Relaxed crystal structures

KMn5(SeO3)6 (C2/c), relaxed in r2SCAN+U:
{"group": "C2/c", "cell": {"a": 17.701, "b": 10.259, "c": 9.637, "beta": 91.6}, "sites": [["K", "4e", 0, 0.0007, 0.25], ["Mn", "4e", 0, 0.3856, 0.25], ["Mn", "8f", 0.1693, 0.4996, 0.1632], ["Mn", "8f", 0.1852, 0.1877, 0.7484], ["Se", "8f", 0.0353, 0.3508, 0.915], ["Se", "8f", 0.1501, 0.2371, 0.4086], ["Se", "8f", 0.1922, 0.1149, 0.0839], ["O", "8f", 0.0578, 0.2486, 0.3458], ["O", "8f", 0.0703, 0.4783, 0.8132], ["O", "8f", 0.0775, 0.3903, 0.0708], ["O", "8f", 0.0825, 0.2214, 0.8555], ["O", "8f", 0.1467, 0.0211, 0.6366], ["O", "8f", 0.1509, 0.312, 0.5668], ["O", "8f", 0.1973, 0.3453, 0.3108], ["O", "8f", 0.2279, 0.3789, 0.8119], ["O", "8f", 0.2293, 0.0731, 0.9267]]}

Mn2In2O7 (Fd-3m), relaxed in r2SCAN+U:
{"group": "Fd-3m", "origin": 2, "cell": {"a": 9.734}, "sites": [["Mn", "16c", 0, 0, 0], ["In", "16d", 0.5, 0.5, 0.5], ["O", "8b", 0.375, 0.375, 0.375], ["O", "48f", 0.3309, 0.125, 0.125]]}

Ca2Mn3O8 (C2/m), relaxed in r2SCAN+U:
{"group": "C2/m", "cell": {"a": 11.019, "b": 5.841, "c": 4.948, "beta": 109.65}, "sites": [["Ca", "4i", 0.2758, 0, 0.8347], ["Mn", "2a", 0, 0, 0], ["Mn", "4h", 0, 0.2588, 0.5], ["O", "4i", 0.0965, 0, 0.4023], ["O", "4i", 0.3973, 0, 0.5421], ["O", "8j", 0.1004, 0.2223, 0.8912]]}

Mn3(BO3)2 (Pnnm), relaxed in r2SCAN+U:
{"group": "Pnnm", "cell": {"a": 4.657, "b": 5.686, "c": 8.696}, "sites": [["Mn", "2a", 0, 0, 0], ["Mn", "4f", 0, 0.5, 0.1882], ["B", "4g", 0.4606, 0.2573, 0], ["O", "4g", 0.2541, 0.682, 0], ["O", "8h", 0.1894, 0.7128, 0.3648]]}

Ca2MnTaO6 (P21/m), relaxed in r2SCAN+U:
{"group": "P2_1/m", "cell": {"a": 5.46, "b": 7.622, "c": 5.68, "beta": 94.12}, "sites": [["Ca", "2e", 0.0058, 0.25, 0.4323], ["Ca", "2e", 0.4818, 0.25, 0.9527], ["Mn", "2a", 0, 0, 0], ["Ta", "2d", 0.5, 0, 0.5], ["O", "2e", 0.5976, 0.25, 0.5288], ["O", "2e", 0.9078, 0.25, 0.0242], ["O", "4f", 0.2193, 0.0476, 0.6855], ["O", "4f", 0.296, 0.0481, 0.2025]]}
